Relaxed structures from a DFT study of interstitial H near the interface of Al2O3 on Si(001)

They can include metastable forms and reference structures, such as a clean host or a free molecule. Learned potentials proposed many of the starting structures, and made any amorphous part.

A periodic cell (Al108H9O186Si208, charge +1), relaxed in HSE06:
511
Lattice="10.8885 10.8885 0 -10.8885 10.8885 0 0.0498 0.3116 31.9149" pbc="T T T"
O 1.443 4.214 0.079
O -6.859 7.087 0.13
O 4.028 7.099 0.121
O 1.433 15.116 0.072
Si 0.236 5.278 0.513
Si -5.777 5.922 0.536
Si 5.123 5.948 0.526
Si -4.891 10.421 0.508
Si 6.012 10.434 0.516
Si 0.232 16.176 0.548
Si -2.509 2.597 0.578
Si -2.525 13.476 0.554
Si -0.194 0.462 0.706
Si 2.56 3.168 0.715
Si 3.033 8.256 0.722
Si -3.157 8.772 0.663
Si 7.741 8.78 0.671
Si -0.202 11.349 0.695
Si 2.55 14.069 0.725
Si -7.846 8.239 0.752
Si 1.371 6.959 1.794
Si -4.019 12.224 1.84
Si 1.376 17.843 1.826
Si -1.32 4.182 1.892
Si -4.089 6.979 1.852
Si 6.803 6.991 1.856
Si -1.4 9.712 1.897
Si 9.495 9.716 1.909
Si 6.88 12.23 1.853
Si -1.336 15.059 1.89
Si 1.428 1.553 1.994
Si 4.121 4.343 1.958
Si -6.576 9.669 2.022
Si 4.306 9.678 2.004
Si 1.418 12.442 1.987
Si 4.108 15.23 1.983
Si -2.687 5.602 3.178
Si 0.036 8.319 3.175
Si 2.841 11.045 3.247
Si -5.367 13.733 3.151
Si 5.52 13.731 3.16
Si -2.69 16.49 3.178
Si 0.036 19.21 3.19
Si 0.008 2.871 3.341
Si 2.714 5.661 3.293
Si -8.044 11.04 3.254
Si -0.002 13.754 3.341
Si 2.712 16.546 3.321
Si -5.342 8.268 3.394
Si 5.538 8.278 3.386
Si -2.684 11.035 3.36
Si 8.208 11.037 3.371
Si -4.034 15.109 4.549
Si -4.032 4.222 4.552
Si 1.393 4.26 4.645
Si -1.328 6.969 4.567
Si -9.467 9.676 4.567
Si 1.419 9.674 4.555
Si -6.728 12.435 4.601
Si 4.157 12.433 4.604
Si -1.332 17.855 4.571
Si -1.322 1.515 4.699
Si -6.784 6.961 4.685
Si 4.101 6.961 4.672
Si -4.004 9.649 4.717
Si 6.88 9.651 4.717
Si -1.328 12.398 4.697
Si 1.382 15.142 4.653
Si 0.076 0.134 5.973
Si -2.696 2.903 5.993
Si 2.776 2.884 5.97
Si -5.393 5.565 5.958
Si 0.028 5.626 5.975
Si 5.492 5.567 5.951
Si -8.137 8.342 5.995
Si -2.636 8.293 6.022
Si 2.749 8.341 5.986
Si 0.075 11.019 5.968
Si -5.396 11.058 5.995
Si 5.489 11.058 5.997
Si -2.698 13.79 5.991
Si 2.773 13.769 5.973
Si 0.023 16.512 5.981
Si -2.641 19.18 6.022
Si 1.42 1.509 7.333
Si 4.137 4.235 7.327
Si -1.323 4.258 7.342
Si -4.036 6.93 7.337
Si 6.848 6.928 7.335
Si 1.4 6.975 7.345
Si -6.771 9.696 7.347
Si -1.275 9.676 7.347
Si 4.114 9.692 7.344
Si 9.611 9.677 7.345
Si 1.417 12.393 7.333
Si -1.327 15.144 7.344
Si 4.135 15.121 7.329
Si 1.399 17.862 7.348
Si -4.038 12.417 7.359
Si 6.85 12.418 7.359
Si 0.04 2.872 8.686
Si -2.673 5.601 8.718
Si 2.783 5.601 8.683
Si -5.398 8.316 8.687
Si 0.062 8.335 8.719
Si 5.488 8.315 8.685
Si -8.128 11.04 8.714
Si -2.647 11.044 8.692
Si 2.759 11.037 8.713
Si 8.24 11.044 8.691
Si -5.408 13.781 8.703
Si 0.038 13.758 8.686
Si 5.48 13.78 8.704
Si -2.677 16.489 8.716
Si 2.782 16.488 8.685
Si 0.059 19.224 8.717
Si 1.41 4.239 10.028
Si -4.014 9.675 10.036
Si 6.873 9.674 10.034
Si -6.763 12.409 10.039
Si 4.125 12.406 10.039
Si 1.409 15.125 10.028
Si -1.311 1.516 10.083
Si -4.035 4.237 10.065
Si -6.747 6.95 10.064
Si -1.316 6.991 10.054
Si 4.141 6.95 10.064
Si -9.487 9.686 10.093
Si 1.403 9.685 10.096
Si -1.31 12.403 10.085
Si -4.035 15.126 10.065
Si -1.319 17.88 10.052
Si -2.705 2.867 11.437
Si 2.75 2.859 11.388
Si -5.348 5.62 11.438
Si 0.053 5.622 11.368
Si -8.119 8.304 11.419
Si -2.671 8.331 11.441
Si 2.77 8.302 11.421
Si 8.215 8.33 11.439
Si -5.359 11.074 11.362
Si 5.529 11.072 11.362
Si 2.748 13.744 11.388
Si -2.704 13.756 11.437
Si -5.347 16.51 11.438
Si 0.052 16.511 11.365
Si 0.035 0.15 11.473
Si 0.036 11.038 11.476
Si -1.342 4.301 12.7
Si -6.698 9.696 12.668
Si 4.192 9.694 12.67
Si -6.722 15.079 12.688
Si 4.165 15.076 12.687
Si -1.341 15.189 12.699
Si 1.408 1.529 12.808
Si 1.388 6.943 12.78
Si -3.981 6.973 12.849
Si -1.361 9.693 12.848
Si 9.525 9.694 12.846
Si -4.052 12.384 12.83
Si 1.41 12.415 12.813
Si 6.836 12.381 12.829
Si 1.386 17.832 12.777
Si -3.982 17.861 12.85
Si 2.832 5.53 14.008
Si 2.828 16.418 14.003
Si -0.045 2.951 14.054
Si -5.357 8.43 14.099
Si 5.531 8.428 14.103
Si -8.025 11.001 14.055
Si 2.866 10.995 14.06
Si -0.043 13.842 14.055
Si -2.604 5.58 14.221
Si -0.007 8.285 14.163
Si -5.433 13.768 14.161
Si 5.453 13.762 14.159
Si -2.602 16.469 14.219
Si -0.008 19.175 14.159
Si -2.732 11.049 14.27
Si 8.155 11.045 14.272
Si -6.733 6.978 15.257
Si 4.157 6.979 15.265
Si 1.448 4.199 15.352
Si -9.443 9.678 15.354
Si 1.448 9.672 15.361
Si 1.448 15.089 15.355
Si -1.388 1.664 15.515
Si -6.787 12.38 15.545
Si 4.108 12.372 15.55
Si -1.386 12.555 15.515
Si -4.046 15.099 15.521
Si 6.838 15.094 15.517
Si -1.287 6.953 15.68
Si -4.114 9.696 15.703
Si 6.777 9.689 15.709
Si -1.285 17.841 15.677
Si 0.472 0.613 16.397
Si 0.475 11.502 16.391
Si 2.158 2.296 16.558
Si -5.188 5.913 16.633
Si 5.707 5.914 16.64
Si 2.674 8.137 16.624
Si 2.164 13.184 16.553
Si 2.674 19.031 16.609
Si 0.521 5.809 16.748
Si 0.524 16.704 16.751
Si -2.915 8.116 17.024
Si -2.931 13.628 17.032
Si 7.95 13.623 17.027
Si -2.906 18.999 17.03
Si -5.291 11.334 17.069
Si 5.602 11.323 17.082
O 1.574 7.016 17.169
O 1.574 17.915 17.154
O -4.041 6.927 17.277
O -4.031 17.808 17.299
O -3.921 12.283 17.495
O 6.972 12.274 17.498
H 0.171 0.332 17.832
H 4.923 5.354 17.757
O -7.314 8.732 17.799
O 3.581 8.725 17.81
H 0.169 11.219 17.823
H 4.926 16.246 17.759
O 2.169 2.366 18.226
O 0.432 5.041 18.196
O 2.182 13.257 18.219
O 0.436 15.949 18.206
O -2.388 8.76 18.405
O 8.528 8.761 18.401
O -2.625 3.358 18.458
O -2.616 14.238 18.471
O -5.694 11.282 18.706
O 5.213 11.259 18.723
Al 1.081 3.638 19.244
Al 1.065 14.528 19.232
O 1.47 10.05 19.299
O -9.406 10.05 19.316
Al -9.277 11.758 19.288
Al 1.613 11.756 19.271
Al -3.864 11.797 19.38
Al 7.033 11.78 19.391
Al -7.175 8.282 19.452
Al 3.727 8.285 19.466
O 2.519 4.693 19.571
O -5.48 7.619 19.615
O 5.429 7.629 19.624
O -2.108 11.504 19.596
O 8.793 11.503 19.6
O 2.502 15.565 19.595
O 0.358 2.067 19.724
Al 1.161 6.072 19.705
O 0.347 12.955 19.678
Al 1.16 16.947 19.745
O -2.987 5.635 19.828
O -5.436 15.601 19.815
O 5.421 15.578 19.824
Al 8.659 9.642 19.936
Al -2.258 9.659 19.931
O -2.953 16.51 19.867
Al -4.647 6.161 20.027
O 2.237 7.496 20.004
Al -4.61 17.067 20.031
O 2.24 18.376 20.016
Al -3.291 3.79 20.114
O -0.211 7.22 20.056
Al -3.273 14.675 20.13
O -0.194 18.109 20.109
O -4.003 10.2 20.314
O 6.926 10.175 20.322
O -4.313 13.185 20.311
O 6.572 13.179 20.303
Al 0.842 8.79 20.353
Al -6.437 11.112 20.385
Al 4.463 11.114 20.411
Al 0.849 19.682 20.373
Al 3.927 4.462 20.548
O 2.909 11.945 20.488
O -7.979 11.961 20.502
Al -1.069 1.617 20.628
O 0.311 4.703 20.564
Al -1.8 6.683 20.643
Al -1.055 12.498 20.613
Al 3.906 15.299 20.568
O 0.278 15.574 20.569
O -6.611 9.424 20.681
O 4.295 9.419 20.705
Al -1.757 17.524 20.709
O -0.742 9.618 20.826
O -0.722 20.532 20.849
Al -4.875 8.738 20.952
Al 6.033 8.738 20.972
O -1.834 3.16 21.12
O -2.841 8.14 21.075
O -2.792 19.002 21.094
O -1.826 14.023 21.154
O 4.136 13.912 21.633
O -6.72 13.97 21.614
O -4.769 6.599 21.782
O 6.131 6.614 21.792
O -5.719 11.649 21.932
O 5.248 11.616 21.931
O 3.428 5.539 21.974
O -0.276 11.82 22.026
Al 2.81 12.782 22.047
Al -5.031 13.395 22.049
O 6.926 14.948 22.032
O 3.412 16.367 21.997
O -0.327 0.948 22.092
Al -0.49 4.539 22.09
O 1.367 9.202 22.122
Al -7.987 12.806 22.056
Al 5.861 13.381 22.054
O -3.957 14.943 22.053
Al -0.45 15.313 22.132
O 1.375 20.1 22.137
O -1.823 5.756 22.181
O -1.794 16.581 22.24
O 1.595 3.141 22.32
O 1.526 13.99 22.375
Al -0.242 10.043 22.519
Al -0.241 20.932 22.562
O -4.713 9.148 22.721
O 6.261 9.145 22.746
Al 4.67 17.319 22.739
Al 4.675 6.482 22.753
Al -2.558 3.142 22.919
Al 2.18 4.695 22.924
Al -2.687 8.451 22.881
Al 8.218 8.456 22.892
Al -4.269 10.94 22.923
Al 6.703 10.94 22.926
O -3.551 12.559 22.903
O 7.397 12.561 22.884
O 0.714 5.642 23.033
Al -2.566 13.996 22.951
Al 2.181 15.515 22.967
Al -3.659 5.588 23.076
Al -3.647 16.462 23.077
O 0.724 16.473 23.053
O -0.906 8.315 23.211
O -0.884 19.189 23.224
Al 0.497 1.978 23.332
O -6.904 7.917 23.254
O 3.997 7.983 23.269
O -2.593 10.215 23.273
O 8.403 10.217 23.328
O 2.173 11.759 23.317
O -0.796 3.252 23.354
Al 2.423 8.767 23.414
O -8.781 11.88 23.353
O -0.825 14.051 23.434
Al 2.416 19.55 23.39
Al 0.422 12.691 23.498
O -3.238 7.16 23.946
O -3.222 18.033 23.948
Al 0.006 6.997 23.966
O -5.648 13.587 23.982
O 5.326 13.616 23.967
O 5.503 16.446 23.985
O -5.382 16.469 23.992
Al 0.007 17.841 23.951
O -2.899 4.378 24.25
Al -5.908 9.141 24.245
O -0.176 10.848 24.233
Al 4.986 9.188 24.286
O -2.936 15.224 24.296
O -0.025 21.653 24.345
O 3.008 4.204 24.378
O 3.009 15.023 24.421
O -5.245 10.82 24.488
O 5.739 10.827 24.498
O 1.445 7.857 24.588
O 1.469 18.663 24.586
O -7.734 9.709 24.667
O 3.189 9.75 24.747
Al -6.125 15.095 24.678
Al 4.768 15.083 24.7
Al -1.778 10.475 24.835
Al 9.199 10.427 24.921
Al -8.829 11.146 25.002
Al 2.153 11.365 25.079
Al -5.946 12.281 25.094
Al 5.1 12.316 25.089
O 0.908 2.495 25.239
O 1.066 12.963 25.27
O -0.553 6.061 25.407
O -0.62 17.008 25.37
H 0.083 2.901 25.593
Al -1.981 4.966 25.599
Al 7.374 7.637 25.617
Al -3.472 7.664 25.643
O -5.172 8.276 25.623
O -7.632 12.429 25.614
Al -1.995 15.91 25.571
O 5.72 8.304 25.666
O -2.311 9.028 25.706
O 3.468 12.471 25.677
O 8.519 8.999 25.781
Al 2.351 14.046 25.844
Al 2.457 3.292 25.866
Al 2.018 8.534 26.177
O -2.395 11.472 26.184
O 8.607 11.476 26.219
Al 2.014 19.269 26.205
O -3.086 6.08 26.43
O 1.425 10.288 26.425
O -3.151 16.959 26.424
O -9.452 10.173 26.479
O -6.451 15.117 26.456
O 4.507 15.2 26.479
O -1.136 3.777 26.573
O 2.001 5.013 26.61
O -5.121 12.815 26.582
O 5.897 12.869 26.575
O 1.869 15.767 26.57
O 3.422 7.516 26.726
O 3.492 18.299 26.742
O -1.028 15.084 26.817
Al 0.496 5.932 26.866
Al 0.292 16.589 26.931
Al 3.421 16.567 27.062
Al 3.609 5.794 27.192
O 0.796 7.655 27.211
Al -3.597 12.234 27.174
Al 7.359 12.178 27.193
O 0.839 18.356 27.198
Al -5.677 8.102 27.405
Al 5.116 8.11 27.407
Al -2.679 9.756 27.353
Al 8.204 9.636 27.452
O -3.655 8.272 27.634
O -8.177 13.746 27.708
Al -6.179 13.726 27.725
O 2.77 13.749 27.732
Al 4.748 13.722 27.689
O 7.203 8.165 27.807
Al 0.4 10.866 27.756
Al 0.411 21.666 27.825
Al -1.287 2.856 28.003
O 5.272 6.405 28.04
O -0.977 9.752 27.97
Al -1.249 13.837 27.993
O -0.956 20.524 27.992
O -2.973 13.534 28.148
Al -3.083 17.431 28.125
O -5.218 6.519 28.24
Al -3.268 6.574 28.151
O 7.03 10.789 28.202
O -3.857 10.872 28.232
O -0.284 12.405 28.339
O 7.912 13.39 28.299
O -0.286 1.436 28.368
O -6.201 9.41 28.366
O 4.673 9.389 28.431
O 0.402 5.178 28.501
Al -0.297 8.177 28.534
O -1.35 17.701 28.503
Al -0.175 18.972 28.507
O -1.5 6.94 28.608
O 0.537 16.054 28.687
Al 1.843 4.181 28.761
O -6.488 12.237 28.817
O 4.439 12.208 28.783
Al 1.943 15.049 28.841
O 3.335 16.155 28.836
O 3.247 5.217 28.934
O 1.787 10.931 28.94
O -9.075 10.921 28.972
Al -8.218 12.434 28.964
Al 2.712 12.407 28.954
O 5.593 14.647 28.974
O -5.3 14.667 28.972
Al -5.455 10.732 29.142
O -2.917 5.158 29.204
Al 5.449 10.718 29.155
O -2.926 16.112 29.273
Al 4.934 5.377 29.449
Al 5.016 16.282 29.416
Al -3.612 14.525 29.534
O -0.987 3.486 29.643
Al -1.101 5.384 29.573
Al 7.271 14.487 29.56
Al -1.029 16.235 29.64
O -1.018 14.375 29.678
O 1.609 2.714 29.851
O 0.523 8.611 29.928
O 1.649 13.57 29.875
O 0.61 19.479 29.893
Al -0.046 2.067 30.191
Al -0.032 12.958 30.183
Al -9.467 9.948 30.43
Al 1.394 9.951 30.401
O -5.194 10.894 30.853
O 5.732 10.917 30.857
O -5.315 16.54 30.997
O 5.539 16.473 31.026
O -0.548 5.945 31.111
O -10.481 11.326 31.063
O 0.402 11.338 31.05
H -2.682 8.705 31.198
H 8.217 8.712 31.205
O -3.354 14.075 31.159
O 7.546 14.11 31.199
O -0.581 16.883 31.169
O 2.627 9.617 31.503
H -7.509 13.716 31.534
O -8.26 9.616 31.552
H 3.391 13.747 31.55
O -1.095 2.002 31.891
O -1.103 12.889 31.886
